Relaxed point defects in KWO3 (P63/mmc)

Each is one defect in a periodic cell, named by the atoms that it adds and removes. Nearby atoms may have rearranged, and its site needn't be the most stable one. Unless it was free, the lattice is the bulk crystal's, which may come from another functional.

One O vacancy (K12O35W12), relaxed in r2SCAN:
59
Lattice="0 0 9.4105 8.6197 4.9766 0 -8.6197 4.9766 0" pbc="T T T"
O 1.48 2.558 0.09
O 4.267 2.558 0.09
O -5.746 4.939 0.072
W -5.746 6.614 1.018
W 0 6.622 0.978
W 5.747 6.622 0.978
O -1.622 0.936 2.353
O 1.583 0.921 2.353
O -2.89 3.082 2.353
K -0.094 3.326 2.353
O -4.456 5.897 2.353
O -1.252 5.913 2.353
O 1.237 5.882 2.353
O 4.51 5.882 2.353
O 0.017 8.059 2.353
K 2.873 8.233 2.353
K -2.779 8.302 2.353
W -5.746 6.614 3.687
W 0 6.622 3.727
W 5.747 6.622 3.727
O 1.48 2.558 4.616
O 4.267 2.558 4.616
O -5.746 4.939 4.633
O -1.436 2.471 4.724
K -8.609 4.972 4.74
K -2.884 4.972 4.74
O -0.012 4.985 4.729
O 5.758 4.985 4.729
O -1.437 7.447 4.724
O 1.424 7.439 4.73
O 4.322 7.439 4.73
K 2.873 4.997 4.927
W 0.001 3.321 5.803
W 5.745 3.321 5.803
W 2.873 8.277 5.8
K -2.851 1.666 7.058
O 0.072 1.773 7.058
O -7.073 4.089 7.058
O -4.42 4.089 7.058
O -1.332 4.067 7.058
O 1.341 4.088 7.058
O 4.406 4.088 7.058
K -5.746 6.616 7.058
K -0.022 6.643 7.058
O -2.945 6.75 7.058
O 2.873 6.749 7.058
O -1.541 9.043 7.058
W 0.001 3.321 8.313
W 5.745 3.321 8.313
W 2.873 8.277 8.316
K 2.873 4.997 9.189
O -1.436 2.471 9.391
K -8.609 4.972 9.376
K -2.884 4.972 9.376
O -0.012 4.985 9.387
O 5.758 4.985 9.387
O -1.437 7.447 9.391
O 1.424 7.439 9.386
O 4.322 7.439 9.386
